Relaxed point defects in In2SbAs (P-4m2)

Each is one defect in a periodic cell, named by the atoms that it adds and removes. Nearby atoms may have rearranged, and its site needn't be the most stable one. Unless it was free, the lattice is the bulk crystal's, which may come from another functional.

Ge in place of one In atom (As24GeIn47Sb24, charge +1), relaxed in r2SCAN+rVV10:
96
Lattice="0 8.9126 -12.6172 8.9126 13.3689 0 8.9126 -13.3689 0" pbc="T T T"
Sb 13.371 4.458 -12.612
Sb 8.917 8.896 -12.612
Sb 13.367 8.9 -12.609
Sb 4.468 13.384 -12.613
Sb 13.368 13.384 -12.61
Sb 8.915 -4.372 -12.541
Sb 8.916 -0.087 -12.541
Ge 8.914 -2.229 -10.96
In 4.419 11.134 -10.977
In 13.402 11.142 -10.963
In 4.454 2.242 -10.929
In 8.92 2.218 -10.899
In 13.379 2.242 -10.93
In 4.461 6.666 -10.931
In 8.908 6.663 -10.936
In 13.354 6.676 -10.93
In 8.913 11.139 -10.94
In 8.914 15.62 -10.943
In 8.904 20.062 -10.903
As 6.825 -2.228 -9.533
As 11.004 -2.233 -9.537
As 6.683 2.248 -9.458
As 11.152 2.247 -9.456
As 2.232 6.67 -9.462
As 6.684 6.687 -9.458
As 11.132 6.69 -9.457
As 15.585 6.672 -9.459
As 6.653 11.136 -9.469
As 11.17 11.141 -9.46
As 6.691 15.599 -9.463
As 11.139 15.599 -9.464
In 6.739 0.02 -8.012
In 11.102 0.014 -8.015
In 2.233 4.446 -7.986
In 15.595 4.445 -7.983
In 6.686 4.472 -7.979
In 11.146 4.475 -7.98
In 2.19 8.895 -8.009
In 6.681 8.916 -7.99
In 11.144 8.918 -7.985
In 15.643 8.9 -8.007
In 6.684 13.366 -8.004
In 11.146 13.371 -7.996
Sb 8.918 -4.47 -6.282
Sb 4.482 -0.025 -6.344
Sb 8.922 -0.002 -6.286
Sb 13.355 -0.026 -6.342
Sb 4.456 4.46 -6.301
Sb 8.917 4.463 -6.305
Sb 13.373 4.458 -6.297
Sb 4.438 8.936 -6.318
Sb 8.911 8.927 -6.307
Sb 13.393 8.936 -6.319
Sb 8.914 13.362 -6.324
Sb 8.915 17.821 -6.314
In 8.912 15.589 -4.651
In 8.911 -6.711 -4.618
In 4.449 -2.217 -4.616
In 8.917 -2.235 -4.616
In 13.376 -2.215 -4.613
In 4.472 2.216 -4.648
In 8.914 2.244 -4.624
In 13.353 2.213 -4.646
In 4.43 6.691 -4.624
In 8.911 6.698 -4.635
In 13.396 6.691 -4.622
In 8.908 11.152 -4.632
As 6.686 -2.237 -3.151
As 2.229 2.22 -3.178
As 6.686 2.23 -3.154
As 11.142 2.231 -3.152
As 15.597 2.221 -3.174
As 6.675 6.707 -3.166
As 11.149 6.705 -3.168
As 6.707 -6.704 -3.119
As 11.118 -6.703 -3.12
As 11.144 -2.231 -3.145
As 6.703 11.168 -3.131
As 11.119 11.164 -3.139
In 6.687 -4.461 -1.676
In 11.145 -4.459 -1.676
In 2.24 0.031 -1.672
In 6.7 -0.002 -1.692
In 11.139 0.003 -1.686
In 15.589 0.038 -1.664
In 2.243 4.418 -1.672
In 15.591 4.417 -1.668
In 6.69 4.471 -1.701
In 11.143 4.471 -1.698
In 6.68 8.929 -1.684
In 11.148 8.927 -1.686
Sb 4.459 -4.46 0
Sb 8.917 -4.498 0
Sb 4.467 -0.024 0
Sb 8.916 4.471 -0.004
Sb 8.915 8.955 -0.011

Ge in place of one In atom (As12GeIn23Sb12, charge +1), relaxed in HSE06:
48
Lattice="-4.4563 -8.9126 -6.3086 4.4563 -8.9126 6.3086 -8.9126 4.4563 6.3086" pbc="T T T"
Sb -4.445 -8.821 -6.213
As -6.544 -6.686 -3.232
As -2.351 -6.688 -3.237
In -2.23 -13.412 -1.66
In -6.638 -8.932 -1.71
In -2.273 -8.937 -1.708
In -6.625 -4.442 -1.704
In -2.27 -4.44 -1.701
Sb -4.461 -13.356 0
Sb -4.458 -8.915 0.014
Sb -0.026 -8.925 -0.027
Sb -8.881 -4.491 -0.032
Sb -4.456 -4.464 0.032
Sb 0.004 -13.461 0.1
In -8.945 -2.243 1.618
Ge 0.005 -15.597 1.668
In -4.449 -11.141 1.685
In 0.012 -11.131 1.712
In -8.91 -6.705 1.668
In -4.475 -6.7 1.706
In -0.012 -6.684 1.657
In -4.494 -2.224 1.686
In -0.014 -2.239 1.708
As -6.688 -11.136 3.148
As -2.222 -11.125 3.161
As -11.13 -6.724 3.159
As -6.711 -6.709 3.182
As -2.228 -6.686 3.151
As -6.739 -2.233 3.151
As -2.251 -2.245 3.15
In -6.675 -13.338 4.638
In -2.225 -8.899 4.631
In 2.231 -8.863 4.65
In -6.696 -4.46 4.624
In -2.237 -4.468 4.628
In -6.691 0.001 4.615
In -6.681 -8.943 4.651
Sb -4.452 -8.895 6.316
Sb -0.001 -8.912 6.319
Sb -4.465 -4.455 6.303
Sb -8.932 0.011 6.279
Sb -4.437 0.014 6.259
In -4.441 -2.212 7.949
In -4.428 -6.668 7.992
In 0.034 -6.671 7.965
As -6.674 -2.223 9.435
As -2.202 -6.664 9.481
As -6.656 -6.647 9.483

Ge in place of one In atom (As12GeIn23Sb12, atomic moments summing to 0.5 μB), loosely relaxed in HSE06:
48
Lattice="-4.4563 -8.9126 -6.3086 4.4563 -8.9126 6.3086 -8.9126 4.4563 6.3086" pbc="T T T"
Sb -4.434 -8.819 -6.235
As -6.652 -6.692 -3.193
As -2.231 -11.161 -3.138
In -6.698 -8.915 -1.691
In -2.264 -8.907 -1.711
In -6.691 -4.468 -1.689
In -2.261 -4.455 -1.714
In -2.208 -13.395 -1.65
Sb -4.455 -13.373 0.007
Sb -4.471 -8.915 0.002
Sb -0.029 -8.921 -0.016
Sb -8.92 -4.462 -0.003
Sb -4.466 -4.454 -0.001
Sb -0.027 -4.443 -0.019
Sb 0.031 -13.46 0.072
Ge -0.001 -15.594 1.719
In -0.007 -11.152 1.684
In -4.458 -11.142 1.676
In -8.925 -6.686 1.679
In -4.472 -6.684 1.679
In -0.012 -6.681 1.661
In -8.909 -2.226 1.654
In -4.467 -2.228 1.679
In -0.007 -2.215 1.685
As -11.178 -2.226 3.089
As -6.69 -11.145 3.151
As -2.234 -11.144 3.161
As 2.228 -11.117 3.159
As -6.699 -6.686 3.163
As -2.234 -6.688 3.15
As 2.226 -6.683 3.153
As -6.687 -2.231 3.156
As -2.237 -2.236 3.156
In -6.698 -13.361 4.629
In -6.689 -8.927 4.626
In -2.225 -8.911 4.628
In -6.7 -4.457 4.625
In -2.23 -4.464 4.63
In -6.703 -0.004 4.621
In 2.244 -8.887 4.654
Sb -4.459 -8.904 6.305
Sb 0.001 -8.911 6.313
Sb -4.465 -4.458 6.306
Sb -4.472 0.004 6.302
In -4.466 -6.682 7.985
In -0.011 -6.686 7.997
In -4.461 -2.225 7.976
As -2.245 -6.687 9.474

Ge in place of one In atom (As12GeIn23Sb12, charge -1), relaxed in HSE06:
48
Lattice="-4.4563 -8.9126 -6.3086 4.4563 -8.9126 6.3086 -8.9126 4.4563 6.3086" pbc="T T T"
As -6.848 -6.711 -3.253
In -6.736 -8.869 -1.726
In -2.168 -8.841 -1.711
In -6.741 -4.53 -1.746
In -2.172 -4.506 -1.719
In -2.173 -13.38 -1.644
Sb -4.456 -8.89 -0.074
Sb -4.456 -4.469 -0.089
Sb -8.911 -8.904 0.025
Sb -8.907 -4.43 0.001
Sb 0.017 -4.42 0.023
Sb 0.019 -17.676 0.083
In -4.459 -11.127 1.612
In -4.453 -6.672 1.627
In -4.362 -2.247 1.618
In -0.008 -11.204 1.658
In -8.899 -6.657 1.681
In 0.024 -6.679 1.671
In -8.729 -2.21 1.683
In 0.072 -2.155 1.681
Ge 0.03 -15.573 1.842
As -2.253 -11.171 3.117
As -6.669 -11.144 3.125
As -6.658 -6.676 3.145
As -2.224 -6.686 3.121
As -10.943 -2.22 3.076
As -2.175 -2.217 3.131
As 2.195 -11.145 3.17
As -11.098 -6.668 3.197
As -6.527 -2.225 3.155
In -6.715 -13.341 4.65
In -6.679 -8.927 4.609
In -2.217 -8.931 4.577
In -6.655 -4.452 4.617
In -2.201 -4.451 4.593
In -6.675 -0.002 4.633
In 2.262 -8.901 4.661
Sb -4.433 -8.917 6.281
Sb -0.012 -8.902 6.29
Sb -8.881 -4.477 6.32
Sb -4.427 -4.463 6.299
Sb 0.004 -4.485 6.301
Sb -8.854 -9.041 6.358
In -4.539 -6.697 7.968
In -0.175 -6.698 8.017
In -4.457 -2.234 7.982
As -2.364 -6.68 9.496
As -6.67 -2.228 9.477

Ru in place of one In atom (As12In23RuSb12, charge -1), loosely relaxed in r2SCAN+rVV10:
48
Lattice="-4.4563 -8.9126 -6.3086 4.4563 -8.9126 6.3086 -8.9126 4.4563 6.3086" pbc="T T T"
Ru -4.432 -6.676 -4.35
As -6.646 -6.68 -3.416
In -6.677 -8.861 -1.809
In -2.242 -8.86 -1.811
In -6.688 -4.516 -1.808
In -2.265 -4.528 -1.807
In -2.145 -13.419 -1.585
Sb -4.462 -8.904 -0.074
Sb -4.475 -4.477 -0.06
Sb -8.866 -8.894 -0.026
Sb -8.873 -4.466 -0.04
Sb -0.061 -4.432 -0.031
Sb -0.007 -17.503 0.263
Sb 0.013 -13.684 0.253
In -4.485 -11.131 1.63
In -4.406 -2.23 1.618
In -0.004 -11.213 1.679
In -8.9 -6.674 1.68
In -4.493 -6.702 1.651
In 0.005 -6.699 1.652
In -8.754 -2.243 1.663
In 0.044 -2.16 1.673
As -11.132 -2.243 2.875
As -2.26 -11.135 3.116
As -2.242 -6.687 3.109
As -2.204 -2.237 3.119
As -6.682 -11.119 3.163
As 2.212 -11.099 3.197
As -11.106 -6.733 3.186
As -6.692 -6.72 3.193
As 2.223 -6.687 3.155
As -6.576 -2.234 3.173
In -2.234 -8.911 4.589
In -6.666 -4.468 4.627
In -2.228 -4.458 4.596
In -6.776 -13.291 4.733
In -6.754 -8.948 4.719
In 2.292 -8.868 4.729
In -6.692 -0.009 4.662
Sb -4.441 -8.907 6.313
Sb -0.031 -8.869 6.311
Sb -8.946 -4.502 6.258
Sb -4.442 -4.465 6.324
Sb -0.017 -4.481 6.305
In -4.484 -6.692 8.018
In -4.447 -2.214 7.988
In -0.144 -6.664 8.061
As -2.333 -6.644 9.577

Ru in place of one In atom (As12In23RuSb12, charge +1), relaxed in r2SCAN+rVV10:
48
Lattice="-4.4563 -8.9126 -6.3086 4.4563 -8.9126 6.3086 -8.9126 4.4563 6.3086" pbc="T T T"
Sb -4.431 -8.676 -6.09
As -6.51 -6.68 -3.325
As -2.383 -6.699 -3.294
In -6.654 -8.913 -1.768
In -6.653 -4.467 -1.756
In -2.261 -8.918 -1.725
In -2.268 -4.465 -1.718
In -2.189 -13.404 -1.644
Sb -8.884 -8.893 -0.056
Sb -4.455 -13.357 -0.003
Sb -0.025 -8.95 -0.027
Sb -4.474 -8.919 -0.023
Sb -8.892 -4.481 -0.031
Sb -4.48 -4.466 -0.004
Sb -0.025 -4.426 -0.029
Sb 0.022 -13.603 0.211
In -8.924 -2.244 1.64
In 0.022 -11.178 1.717
In -4.45 -11.134 1.679
In -8.921 -6.698 1.669
In -4.489 -6.706 1.681
In 0.009 -6.687 1.67
In -4.499 -2.233 1.673
In -0.003 -2.195 1.707
Ru 0.013 -15.592 1.794
As -2.226 -11.124 3.146
As -2.232 -6.686 3.122
As -2.254 -2.25 3.129
As -6.686 -11.127 3.153
As -11.124 -6.722 3.168
As -6.719 -6.715 3.179
As -6.725 -2.24 3.164
In -6.705 -13.323 4.645
In -2.222 -8.896 4.602
In -6.693 -4.471 4.618
In -2.234 -4.47 4.601
In -6.692 -0.003 4.618
In -6.707 -8.94 4.66
In 2.27 -8.869 4.671
Sb -4.444 -8.901 6.317
Sb 0 -8.904 6.323
Sb -4.453 -4.455 6.3
In -4.442 -6.672 7.991
In -0.02 -6.662 7.981
In -4.434 -2.208 7.953
As -6.66 -2.222 9.446
As -2.229 -6.655 9.503
As -6.646 -6.649 9.492

Ru in place of one In atom (As12In23RuSb12, charge -3), loosely relaxed in r2SCAN+rVV10:
48
Lattice="-4.4563 -8.9126 -6.3086 4.4563 -8.9126 6.3086 -8.9126 4.4563 6.3086" pbc="T T T"
As -6.549 -6.678 -3.357
As -2.39 -6.7 -3.383
In -6.661 -8.823 -1.759
In -2.189 -8.812 -1.777
In -2.215 -4.573 -1.778
In -2.114 -13.375 -1.694
In -6.719 -4.546 -1.745
Sb -0.006 -8.977 0.011
Sb -8.882 -8.883 -0.012
Sb -4.424 -8.907 -0.043
Sb -4.453 -4.476 -0.049
Sb -8.952 -4.44 -0.038
Sb -0.03 -4.428 0.026
Sb -0.059 -17.512 0.148
Sb 0.001 -13.726 0.135
In -0.02 -11.311 1.645
In -4.462 -11.161 1.622
In -4.399 -2.247 1.647
In -4.465 -6.688 1.666
In 0.008 -6.705 1.666
In -8.912 -6.641 1.674
In -8.908 -2.264 1.739
In 0.032 -2.1 1.652
Ru -0.011 -15.612 1.806
As -2.243 -11.171 3.135
As -6.68 -11.146 3.123
As -2.223 -6.7 3.147
As -6.623 -2.231 3.145
As 2.188 -11.189 3.17
As -11.116 -6.651 3.172
As -6.685 -6.672 3.165
As -2.187 -2.221 3.156
In -6.772 -8.936 4.637
In -2.209 -8.943 4.62
In 2.293 -8.922 4.615
In -2.169 -4.458 4.626
In -6.672 -4.441 4.627
In -6.828 -13.358 4.658
In -6.701 -0.016 4.653
Sb -4.472 -8.981 6.272
Sb 0.029 -8.891 6.307
Sb -4.423 -4.489 6.308
Sb 0.068 -4.525 6.306
In -4.525 -6.758 7.973
In -4.451 -2.225 7.964
In -0.052 -6.708 8.105
As -6.68 -2.239 9.439
As -2.339 -6.708 9.497

Ru in place of one In atom (As12In23RuSb12, charge -2, atomic moments summing to 0.7 μB), loosely relaxed in r2SCAN+rVV10:
48
Lattice="-4.4563 -8.9126 -6.3086 4.4563 -8.9126 6.3086 -8.9126 4.4563 6.3086" pbc="T T T"
Ru -4.438 -6.677 -4.41
As -6.605 -6.668 -3.384
In -6.678 -8.836 -1.795
In -2.209 -8.841 -1.783
In -6.713 -4.523 -1.782
In -2.237 -4.549 -1.786
In -2.126 -13.393 -1.626
Sb -4.45 -8.899 -0.069
Sb -4.47 -4.47 -0.062
Sb -0.019 -8.961 -0.008
Sb -8.869 -8.891 -0.012
Sb -8.908 -4.45 -0.025
Sb -0.043 -4.424 0.003
Sb -0.034 -17.487 0.211
Sb 0.005 -13.697 0.206
In -4.48 -11.135 1.621
In -4.485 -6.689 1.649
In -4.408 -2.229 1.619
In -0.009 -11.253 1.67
In -8.901 -6.66 1.685
In 0.01 -6.692 1.669
In -8.822 -2.249 1.709
In 0.045 -2.115 1.659
As -11.192 -2.243 2.925
As -2.26 -11.143 3.123
As -2.241 -6.684 3.122
As -2.2 -2.22 3.125
As -6.677 -11.13 3.153
As 2.201 -11.141 3.194
As -11.109 -6.694 3.184
As -6.684 -6.701 3.186
As 2.228 -6.688 3.155
As -6.591 -2.234 3.166
In -2.235 -8.916 4.599
In -6.669 -4.459 4.634
In -2.211 -4.446 4.603
In -6.8 -13.321 4.709
In -6.765 -8.943 4.693
In 2.294 -8.895 4.684
In -6.692 -0.014 4.663
Sb -4.456 -8.936 6.306
Sb -0.013 -8.866 6.304
Sb -4.433 -4.47 6.324
Sb 0.014 -4.492 6.299
In -4.5 -6.714 8.011
In -4.449 -2.215 7.99
In -0.098 -6.674 8.079
As -2.327 -6.671 9.546

Ru in place of one In atom (As12In23RuSb12, atomic moments summing to 0.7 μB), relaxed in r2SCAN+rVV10:
48
Lattice="-4.4563 -8.9126 -6.3086 4.4563 -8.9126 6.3086 -8.9126 4.4563 6.3086" pbc="T T T"
Sb -4.442 -8.654 -6.081
As -6.598 -6.687 -3.382
In -6.67 -8.891 -1.801
In -2.241 -8.897 -1.77
In -6.677 -4.496 -1.798
In -2.261 -4.513 -1.766
In -2.166 -13.418 -1.613
Sb -4.469 -8.911 -0.065
Sb -4.481 -4.476 -0.052
Sb -8.869 -8.903 -0.039
Sb -8.875 -4.478 -0.04
Sb -0.037 -4.437 -0.031
Sb 0.023 -13.645 0.221
In -4.479 -11.13 1.639
In -8.836 -2.247 1.644
In -4.452 -2.238 1.63
In 0.008 -11.203 1.696
In -8.907 -6.692 1.67
In -4.494 -6.704 1.651
In 0.008 -6.7 1.66
In 0.026 -2.188 1.693
Ru 0.012 -15.602 1.86
As -11.204 -2.255 2.94
As -2.252 -11.134 3.116
As -2.242 -6.691 3.104
As -2.231 -2.25 3.114
As -6.684 -11.128 3.157
As 2.235 -11.11 3.193
As -11.11 -6.739 3.177
As -6.702 -6.724 3.181
As -6.648 -2.243 3.161
In -2.236 -8.91 4.581
In -6.673 -4.475 4.615
In -2.236 -4.471 4.59
In -6.683 -0.016 4.642
In -6.733 -13.315 4.687
In -6.724 -8.948 4.688
In 2.276 -8.877 4.705
Sb -4.439 -8.903 6.313
Sb -0.027 -8.888 6.308
Sb -8.934 -4.505 6.268
Sb -4.447 -4.462 6.309
Sb -0.014 -4.462 6.294
In -4.469 -6.682 8.006
In -0.095 -6.664 8.01
In -4.444 -2.218 7.975
As -2.284 -6.656 9.539
As -6.676 -2.234 9.459

Ru in place of one In atom (As12In23RuSb12, charge +1), relaxed in HSE06:
48
Lattice="-4.4563 -8.9126 -6.3086 4.4563 -8.9126 6.3086 -8.9126 4.4563 6.3086" pbc="T T T"
Sb -4.434 -8.668 -6.102
As -6.508 -6.68 -3.314
As -2.385 -6.699 -3.291
In -6.649 -8.919 -1.756
In -2.268 -8.925 -1.717
In -6.645 -4.459 -1.747
In -2.273 -4.458 -1.712
In -2.196 -13.413 -1.639
Sb -8.885 -8.893 -0.054
Sb -4.456 -13.352 -0.004
Sb -0.027 -8.951 -0.027
Sb -4.473 -8.918 -0.015
Sb -8.891 -4.485 -0.032
Sb -4.476 -4.464 0.001
Sb -0.026 -4.425 -0.029
Sb 0.02 -13.612 0.201
In -8.925 -2.24 1.624
In 0.022 -11.186 1.714
In -4.452 -11.134 1.675
In -8.916 -6.7 1.666
In -4.484 -6.703 1.678
In 0.006 -6.687 1.664
In -4.497 -2.229 1.67
In -0.002 -2.187 1.704
Ru 0.011 -15.593 1.786
As -2.226 -11.124 3.144
As -2.231 -6.685 3.127
As -2.252 -2.25 3.13
As -6.69 -11.129 3.152
As -11.124 -6.725 3.169
As -6.714 -6.718 3.178
As -6.73 -2.242 3.161
In -6.7 -13.322 4.649
In -2.227 -8.897 4.608
In -6.693 -4.475 4.623
In -2.236 -4.47 4.61
In -6.691 -0.003 4.62
In -6.701 -8.945 4.665
In 2.261 -8.866 4.677
Sb -4.447 -8.893 6.318
Sb -0.004 -8.906 6.319
Sb -4.456 -4.456 6.302
In -4.436 -2.209 7.948
In -4.439 -6.668 7.99
In -0.01 -6.663 7.962
As -6.662 -2.225 9.446
As -2.218 -6.654 9.498
As -6.647 -6.646 9.492

Ru in place of one In atom (As12In23RuSb12, atomic moments summing to 0.8 μB), relaxed in HSE06:
48
Lattice="-4.4563 -8.9126 -6.3086 4.4563 -8.9126 6.3086 -8.9126 4.4563 6.3086" pbc="T T T"
As -6.614 -6.687 -3.378
In -6.669 -8.891 -1.794
In -2.241 -8.899 -1.761
In -6.673 -4.498 -1.79
In -2.255 -4.507 -1.759
In -2.172 -13.423 -1.609
Sb -4.469 -8.914 -0.062
Sb -0.023 -8.961 -0.032
Sb -8.872 -8.903 -0.042
Sb -8.875 -4.484 -0.038
Sb -4.474 -4.475 -0.048
Sb -0.033 -4.435 -0.028
Sb 0.015 -17.558 0.216
Sb 0.015 -13.647 0.21
In -4.474 -11.129 1.642
In -4.488 -6.705 1.647
In -8.842 -2.247 1.632
In -4.454 -2.238 1.631
In 0.01 -11.21 1.692
In -8.906 -6.696 1.668
In 0.008 -6.696 1.657
In 0.024 -2.178 1.684
Ru 0.009 -15.6 1.859
As -11.194 -2.253 2.948
As -2.246 -11.136 3.119
As -2.24 -6.689 3.109
As -2.23 -2.249 3.113
As -6.687 -11.133 3.155
As 2.235 -11.108 3.193
As -11.114 -6.738 3.176
As -6.699 -6.729 3.18
As -6.657 -2.245 3.157
In -2.235 -8.91 4.589
In -6.679 -4.478 4.62
In -2.236 -4.468 4.596
In -6.684 -0.013 4.637
In -6.728 -13.317 4.693
In -6.723 -8.956 4.694
In 2.275 -8.874 4.709
Sb -4.44 -8.9 6.311
Sb -0.025 -8.894 6.305
Sb -4.451 -4.463 6.309
Sb -0.015 -4.457 6.295
In -4.468 -6.68 8.003
In -0.091 -6.665 7.991
In -4.445 -2.217 7.967
As -2.275 -6.653 9.529
As -6.675 -2.235 9.459

Ru in place of one In atom (As12In23RuSb12, charge -1), loosely relaxed in HSE06:
48
Lattice="-4.4563 -8.9126 -6.3086 4.4563 -8.9126 6.3086 -8.9126 4.4563 6.3086" pbc="T T T"
Ru -4.435 -6.679 -4.322
As -6.678 -6.681 -3.431
In -6.676 -8.851 -1.813
In -2.231 -8.858 -1.803
In -6.684 -4.526 -1.811
In -2.25 -4.528 -1.798
In -2.14 -13.417 -1.576
Sb -4.46 -8.906 -0.079
Sb -4.468 -4.476 -0.066
Sb -0.034 -8.96 -0.034
Sb -8.865 -8.897 -0.03
Sb -8.867 -4.468 -0.039
Sb -0.049 -4.424 -0.024
Sb -0.005 -17.477 0.264
Sb 0.007 -13.711 0.258
In -4.484 -11.127 1.631
In -4.489 -6.701 1.642
In -4.41 -2.235 1.615
In -0.003 -11.235 1.668
In -8.901 -6.679 1.677
In 0.009 -6.693 1.652
In -8.758 -2.243 1.653
In 0.043 -2.137 1.66
As -11.112 -2.242 2.885
As -2.256 -11.139 3.115
As -2.241 -6.686 3.111
As -2.204 -2.232 3.115
As -6.686 -11.124 3.166
As 2.205 -11.1 3.202
As -11.112 -6.731 3.185
As -6.69 -6.73 3.192
As 2.225 -6.686 3.163
As -6.584 -2.238 3.171
In -2.237 -8.914 4.592
In -6.676 -4.475 4.63
In -2.231 -4.454 4.596
In -6.774 -13.293 4.744
In -6.759 -8.957 4.734
In 2.3 -8.867 4.739
In -6.688 -0.005 4.656
Sb -4.442 -8.901 6.315
Sb -0.028 -8.878 6.306
Sb -4.448 -4.463 6.32
Sb -0.019 -4.47 6.299
In -4.494 -6.685 8.019
In -0.155 -6.664 8.033
In -4.451 -2.213 7.984
As -2.331 -6.638 9.566

Ru in place of one In atom (As12In23RuSb12, charge -3), relaxed in HSE06:
48
Lattice="-4.4563 -8.9126 -6.3086 4.4563 -8.9126 6.3086 -8.9126 4.4563 6.3086" pbc="T T T"
As -6.557 -6.68 -3.356
In -6.666 -8.822 -1.76
In -2.198 -8.819 -1.778
In -2.217 -4.57 -1.776
In -2.109 -13.382 -1.683
In -6.713 -4.551 -1.743
Sb -0.014 -8.975 0.007
Sb -8.886 -8.886 -0.011
Sb -4.431 -8.905 -0.042
Sb -4.451 -4.474 -0.046
Sb -8.944 -4.441 -0.035
Sb -0.028 -4.426 0.024
Sb -0.007 -13.746 0.145
Sb -0.055 -17.482 0.158
In -0.014 -11.318 1.624
In -4.46 -11.158 1.624
In -4.404 -2.243 1.647
In 0.031 -2.085 1.63
In -4.465 -6.685 1.66
In 0.014 -6.702 1.66
In -8.916 -6.644 1.671
In -8.91 -2.26 1.729
Ru -0.004 -15.608 1.824
As -11.287 -2.242 2.935
As -6.681 -11.15 3.126
As -2.235 -11.177 3.129
As -2.221 -6.701 3.145
As -6.628 -2.234 3.146
As -2.185 -2.218 3.149
As 2.187 -11.187 3.163
As -11.125 -6.66 3.166
As -6.686 -6.685 3.164
In -2.211 -8.948 4.622
In 2.301 -8.927 4.629
In -2.176 -4.457 4.625
In -6.679 -4.45 4.629
In -6.825 -13.359 4.673
In -6.783 -8.946 4.653
In -6.701 -0.014 4.651
Sb -4.473 -8.971 6.273
Sb 0.026 -8.895 6.305
Sb -4.429 -4.486 6.306
Sb 0.063 -4.517 6.303
In -4.517 -6.751 7.977
In -4.453 -2.222 7.965
In -0.04 -6.707 8.089
As -6.68 -2.244 9.443
As -2.323 -6.702 9.493

Ru in place of one In atom (As12In23RuSb12, charge -2, atomic moments summing to 0.7 μB), loosely relaxed in HSE06:
48
Lattice="-4.4563 -8.9126 -6.3086 4.4563 -8.9126 6.3086 -8.9126 4.4563 6.3086" pbc="T T T"
Ru -4.434 -6.678 -4.398
As -6.621 -6.669 -3.379
In -6.682 -8.828 -1.789
In -2.209 -8.843 -1.775
In -6.712 -4.528 -1.775
In -2.231 -4.545 -1.775
In -2.128 -13.394 -1.62
Sb -4.454 -8.9 -0.063
Sb -4.468 -4.468 -0.059
Sb -0.018 -8.965 -0.002
Sb -8.875 -8.894 -0.011
Sb -8.905 -4.45 -0.021
Sb -0.034 -4.418 0.004
Sb -0.026 -17.463 0.202
Sb 0 -13.724 0.196
In -0.007 -11.276 1.649
In -4.477 -11.134 1.626
In -4.48 -6.686 1.645
In -4.412 -2.23 1.622
In 0.04 -2.095 1.639
In -8.906 -6.662 1.681
In 0.014 -6.689 1.66
In -8.83 -2.245 1.7
As -11.175 -2.24 2.944
As -2.251 -11.149 3.121
As -2.237 -6.685 3.125
As -2.199 -2.214 3.124
As -6.682 -11.133 3.153
As 2.196 -11.141 3.189
As -11.119 -6.693 3.178
As -6.684 -6.707 3.182
As 2.227 -6.69 3.158
As -6.602 -2.235 3.166
In -2.234 -8.922 4.605
In -6.675 -4.464 4.637
In -2.214 -4.444 4.605
In -6.794 -13.324 4.716
In -6.767 -8.947 4.701
In 2.301 -8.897 4.693
In -6.69 -0.007 4.658
Sb -4.457 -8.928 6.306
Sb -0.01 -8.875 6.303
Sb -4.438 -4.47 6.321
Sb 0.009 -4.484 6.299
In -4.501 -6.71 8.01
In -4.453 -2.216 7.985
In -0.09 -6.674 8.062
As -2.317 -6.664 9.534

W in place of one In atom (As12In23Sb12W, charge +3), relaxed in r2SCAN+rVV10:
48
Lattice="-4.4563 -8.9126 -6.3086 4.4563 -8.9126 6.3086 -8.9126 4.4563 6.3086" pbc="T T T"
As -6.496 -6.683 -3.304
As -2.35 -6.674 -3.303
In -2.276 -13.39 -1.69
In -6.665 -8.957 -1.694
In -2.266 -8.948 -1.68
In -6.644 -4.404 -1.69
In -2.266 -4.408 -1.684
Sb -4.458 -13.338 0.026
Sb -4.473 -8.899 0.004
Sb -8.898 -4.505 -0.018
Sb -4.468 -4.497 0.028
Sb 0.016 -17.636 0.137
Sb -0.009 -13.538 0.158
In -8.859 -2.24 1.613
In -4.449 -11.116 1.701
In 0.013 -11.114 1.731
In -8.92 -6.724 1.669
In -4.481 -6.714 1.733
In -0.014 -6.694 1.679
In -4.502 -2.262 1.693
In -0.018 -2.263 1.732
W 0.022 -15.604 1.752
As -6.702 -11.119 3.141
As -11.13 -6.702 3.147
As -2.257 -2.239 3.136
As -2.221 -11.117 3.158
As -6.733 -6.707 3.176
As -2.226 -6.693 3.155
As -6.717 -2.241 3.173
In -6.636 -13.334 4.585
In -6.669 -8.929 4.629
In -2.207 -8.896 4.634
In 2.189 -8.875 4.61
In -6.686 -4.474 4.608
In -2.217 -4.473 4.61
In -6.698 -0.005 4.607
Sb -4.451 -8.888 6.319
Sb 0.012 -8.94 6.348
Sb -8.915 -4.47 6.274
Sb -4.452 -4.451 6.275
Sb -8.925 0.004 6.281
Sb -4.456 0.009 6.253
In -4.44 -2.226 7.942
In -4.425 -6.652 7.972
In -0.041 -6.677 7.962
As -6.656 -2.21 9.433
As -2.23 -6.676 9.49
As -6.64 -6.648 9.458

W in place of one In atom (As12In23Sb12W, charge +1, atomic moments summing to 1.7 μB), loosely relaxed in r2SCAN+rVV10:
48
Lattice="-4.4563 -8.9126 -6.3086 4.4563 -8.9126 6.3086 -8.9126 4.4563 6.3086" pbc="T T T"
As -6.561 -6.682 -3.256
As -2.331 -6.69 -3.235
In -2.229 -13.39 -1.672
In -6.668 -8.932 -1.724
In -2.256 -8.933 -1.688
In -6.661 -4.443 -1.711
In -2.254 -4.438 -1.687
Sb -4.463 -13.353 0
Sb -4.475 -8.915 -0.002
Sb -0.013 -8.941 -0.014
Sb -8.9 -4.484 -0.021
Sb -4.471 -4.467 0.012
Sb -0.01 -4.437 -0.013
Sb 0.023 -17.677 0.116
Sb 0.008 -13.512 0.116
In -8.91 -2.241 1.636
In 0.018 -11.163 1.712
In -4.446 -11.134 1.686
In -8.919 -6.702 1.671
In -4.476 -6.7 1.695
In 0.003 -6.69 1.673
In -4.491 -2.233 1.682
In -0.004 -2.207 1.703
W 0.012 -15.594 1.773
As -6.686 -11.129 3.145
As -2.227 -6.686 3.137
As -2.248 -2.244 3.136
As -2.221 -11.128 3.153
As -11.129 -6.707 3.161
As -6.713 -6.704 3.169
As -6.719 -2.239 3.162
In -6.675 -13.34 4.613
In -6.686 -8.928 4.635
In -2.221 -8.9 4.612
In 2.24 -8.878 4.639
In -6.694 -4.469 4.617
In -2.235 -4.466 4.606
In -6.694 -0.004 4.614
Sb -4.448 -8.901 6.31
Sb 0 -8.916 6.316
Sb -4.457 -4.456 6.297
Sb -4.446 0.011 6.268
In -4.439 -6.674 7.984
In -0.015 -6.673 7.966
In -4.44 -2.217 7.956
As -6.665 -2.22 9.444
As -6.649 -6.657 9.476
As -2.222 -6.67 9.483
